Relaxed crystal structures

ZnGa2GeN4 (I-42m), relaxed in r2SCANh:
{"group": "I-42m", "cell": {"a": 4.514, "c": 8.843}, "sites": [["Zn", "2a", 0, 0, 0], ["Ga", "4d", 0, 0.5, 0.25], ["Ge", "2b", 0, 0, 0.5], ["N", "8i", 0.2335, 0.2335, 0.3747]]}

Zn8Ga15Ge8SbN32 (I-4), relaxed in r2SCANh:
{"group": "I-4", "cell": {"a": 9.086, "c": 17.783}, "sites": [["Zn", "8g", 0.0002, 0.2514, 0.1246], ["Zn", "8g", 0.0006, 0.2464, 0.6229], ["Ga", "2a", 0, 0, 0], ["Ga", "2b", 0, 0, 0.5], ["Ga", "2c", 0, 0.5, 0.25], ["Ga", "4e", 0, 0, 0.2504], ["Ga", "4f", 0, 0.5, 0.5007], ["Ga", "8g", 0.2447, 0.7448, 0.2502], ["Ga", "8g", 0.2494, 0.7497, 1], ["Ge", "8g", 0.0001, 0.7492, 0.3757], ["Ge", "8g", 0.0018, 0.2436, 0.8773], ["Sb", "2d", 0, 0.5, 0.75], ["N", "8g", 0.1135, 0.369, 0.3129], ["N", "8g", 0.1148, 0.1345, 0.4388], ["N", "8g", 0.1155, 0.6345, 0.9371], ["N", "8g", 0.1161, 0.8659, 0.3128], ["N", "8g", 0.1165, 0.8671, 0.8123], ["N", "8g", 0.1167, 0.6333, 0.4385], ["N", "8g", 0.1185, 0.129, 0.9393], ["N", "8g", 0.1327, 0.351, 0.8198]]}

Zn7Ga16SnGe8N32 (I-42m), relaxed in r2SCANh:
{"group": "I-42m", "cell": {"a": 9.098, "c": 17.737}, "sites": [["Zn", "2a", 0, 0, 0], ["Zn", "4c", 0, 0.5, 0], ["Zn", "8i", 0.25, 0.25, 0.2494], ["Ga", "16j", 0.0002, 0.2488, 0.8744], ["Ga", "16j", 0.0006, 0.2544, 0.3732], ["Sn", "2b", 0, 0, 0.5], ["Ge", "4d", 0, 0.5, 0.25], ["Ge", "4e", 0, 0, 0.2506], ["Ge", "8i", 0.2448, 0.2448, 0.0003], ["N", "8i", 0.1169, 0.1169, 0.313], ["N", "8i", 0.1167, 0.1167, 0.8117], ["N", "8i", 0.1296, 0.1296, 0.0632], ["N", "8i", 0.1463, 0.1463, 0.5692], ["N", "16j", 0.1144, 0.3825, 0.188], ["N", "16j", 0.1326, 0.3656, 0.9374]]}

Zn8Ga16Ge7N32Po (I-42m), relaxed in r2SCANh:
{"group": "I-42m", "cell": {"a": 9.072, "c": 17.897}, "sites": [["Zn", "4d", 0, 0.5, 0.25], ["Zn", "4e", 0, 0, 0.2506], ["Zn", "8i", 0.245, 0.245, 0.0005], ["Ga", "16j", 0.0002, 0.2487, 0.1255], ["Ga", "16j", 0.0019, 0.2571, 0.3712], ["Ge", "2a", 0, 0, 0], ["Ge", "4c", 0, 0.5, 0], ["Ge", "8i", 0.2489, 0.2489, 0.7494], ["N", "8i", 0.1148, 0.1148, 0.9369], ["N", "8i", 0.1334, 0.1334, 0.1879], ["N", "8i", 0.1331, 0.1331, 0.6865], ["N", "8i", 0.1369, 0.1369, 0.427], ["N", "16j", 0.1161, 0.3836, 0.0632], ["N", "16j", 0.1285, 0.3639, 0.8102], ["Po", "2b", 0, 0, 0.5]]}

Zn8Ga16Ge7N32Te (I-42m), no spin, relaxed in r2SCANh:
{"group": "I-42m", "cell": {"a": 9.063, "c": 17.866}, "sites": [["Zn", "4d", 0, 0.5, 0.25], ["Zn", "4e", 0, 0, 0.2505], ["Zn", "8i", 0.2461, 0.2461, 0.0006], ["Ga", "16j", -0.0001, 0.2489, 0.1254], ["Ga", "16j", 0.0008, 0.256, 0.3718], ["Ge", "2a", 0, 0, 0], ["Ge", "4c", 0, 0.5, 0], ["Ge", "8i", 0.2494, 0.2494, 0.7496], ["N", "8i", 0.1153, 0.1153, 0.9371], ["N", "8i", 0.1333, 0.1333, 0.1877], ["N", "8i", 0.1333, 0.1333, 0.6869], ["N", "8i", 0.1326, 0.1326, 0.4289], ["N", "16j", 0.1161, 0.3834, 0.0631], ["N", "16j", 0.1295, 0.3646, 0.8107], ["Te", "2b", 0, 0, 0.5]]}

CaZn7Ga16Ge8N32 (I-42m), relaxed in r2SCANh:
{"group": "I-42m", "cell": {"a": 9.091, "c": 17.672}, "sites": [["Ca", "2a", 0, 0, 0], ["Zn", "2b", 0, 0, 0.5], ["Zn", "4c", 0, 0.5, 0], ["Zn", "8i", 0.2493, 0.2493, 0.2501], ["Ga", "16j", 0.0007, 0.2487, 0.6255], ["Ga", "16j", 0.0014, 0.254, 0.8739], ["Ge", "4d", 0, 0.5, 0.25], ["Ge", "4e", 0, 0, 0.2489], ["Ge", "8i", 0.2456, 0.2456, 0.499], ["N", "8i", 0.1165, 0.1165, 0.1861], ["N", "8i", 0.1168, 0.1168, 0.6886], ["N", "8i", 0.1295, 0.1295, 0.4368], ["N", "8i", 0.1456, 0.1456, 0.9316], ["N", "16j", 0.1143, 0.3821, 0.3119], ["N", "16j", 0.133, 0.3658, 0.5625]]}

MgZn7Ga16Ge8N32 (I-42m), relaxed in r2SCANh:
{"group": "I-42m", "cell": {"a": 9.039, "c": 17.677}, "sites": [["Mg", "2a", 0, 0, 0], ["Zn", "2b", 0, 0, 0.5], ["Zn", "4c", 0, 0.5, 0], ["Zn", "8i", 0.2498, 0.2498, 0.25], ["Ga", "16j", 0.0002, 0.2497, 0.6251], ["Ga", "16j", 0.0005, 0.2507, 0.8749], ["Ge", "4d", 0, 0.5, 0.25], ["Ge", "4e", 0, 0, 0.2498], ["Ge", "8i", 0.2493, 0.2493, 0.4997], ["N", "8i", 0.1167, 0.1167, 0.1871], ["N", "8i", 0.1168, 0.1168, 0.6876], ["N", "8i", 0.1326, 0.1326, 0.4372], ["N", "8i", 0.1344, 0.1344, 0.937], ["N", "16j", 0.1164, 0.383, 0.3125], ["N", "16j", 0.1331, 0.3665, 0.5626]]}

BiZn8Ga15Ge8N32 (I-4), relaxed in r2SCANh:
{"group": "I-4", "cell": {"a": 9.096, "c": 17.795}, "sites": [["Bi", "2a", 0, 0, 0], ["Zn", "8g", 0.0001, 0.2547, 0.1278], ["Zn", "8g", 0.0006, 0.2484, 0.6254], ["Ga", "2b", 0, 0, 0.5], ["Ga", "2c", 0, 0.5, 0.25], ["Ga", "2d", 0, 0.5, 0.75], ["Ga", "4e", 0, 0, 0.2491], ["Ga", "4f", 0, 0.5, 0.0005], ["Ga", "8g", 0.2438, 0.2438, 0.4998], ["Ga", "8g", 0.2488, 0.7506, 0.7502], ["Ge", "8g", 0.0005, 0.7511, 0.3741], ["Ge", "8g", 0.0031, 0.2576, 0.8724], ["N", "8g", 0.1126, 0.1303, 0.4369], ["N", "8g", 0.1139, 0.3648, 0.3108], ["N", "8g", 0.1149, 0.8654, 0.8133], ["N", "8g", 0.1161, 0.6332, 0.9378], ["N", "8g", 0.1163, 0.6342, 0.4371], ["N", "8g", 0.1169, 0.8667, 0.3113], ["N", "8g", 0.1191, 0.3721, 0.8103], ["N", "8g", 0.1373, 0.1528, 0.928]]}

Zn8Ga15AlGe8N32 (I-4), relaxed in r2SCANh:
{"group": "I-4", "cell": {"a": 9.02, "c": 17.668}, "sites": [["Zn", "8g", 0.0001, 0.2499, 0.1251], ["Zn", "8g", 0.0002, 0.251, 0.6255], ["Ga", "2a", 0, 0, 0], ["Ga", "2b", 0, 0, 0.5], ["Ga", "2c", 0, 0.5, 0.25], ["Ga", "4e", 0, 0, 0.2499], ["Ga", "4f", 0, 0.5, 0.0002], ["Ga", "8g", 0.2491, 0.2509, 0.7499], ["Ga", "8g", 0.2499, 0.25, 0.5], ["Al", "2d", 0, 0.5, 0.75], ["Ge", "8g", 0.0001, 0.2508, 0.8747], ["Ge", "8g", 0, 0.7503, 0.3749], ["N", "8g", 0.1129, 0.6306, 0.8107], ["N", "8g", 0.1169, 0.133, 0.3122], ["N", "8g", 0.1169, 0.1332, 0.8124], ["N", "8g", 0.1167, 0.3667, 0.4375], ["N", "8g", 0.1169, 0.3669, 0.9378], ["N", "8g", 0.1172, 0.6337, 0.3122], ["N", "8g", 0.1166, 0.8663, 0.9375], ["N", "8g", 0.1173, 0.8672, 0.4374]]}

PbZn7Ga16Ge8N32 (I-42m), relaxed in r2SCANh:
{"group": "I-42m", "cell": {"a": 9.112, "c": 17.714}, "sites": [["Pb", "2a", 0, 0, 0], ["Zn", "2b", 0, 0, 0.5], ["Zn", "4c", 0, 0.5, 0], ["Zn", "8i", 0.2495, 0.2495, 0.2506], ["Ga", "16j", 0.0004, 0.2554, 0.8729], ["Ga", "16j", 0.0007, 0.2484, 0.6256], ["Ge", "4d", 0, 0.5, 0.25], ["Ge", "4e", 0, 0, 0.249], ["Ge", "8i", 0.2439, 0.2439, 0.4989], ["N", "8i", 0.1167, 0.1167, 0.1864], ["N", "8i", 0.1169, 0.1169, 0.6887], ["N", "8i", 0.1282, 0.1282, 0.4366], ["N", "8i", 0.1522, 0.1522, 0.9275], ["N", "16j", 0.1132, 0.3819, 0.3117], ["N", "16j", 0.1331, 0.3655, 0.5624]]}
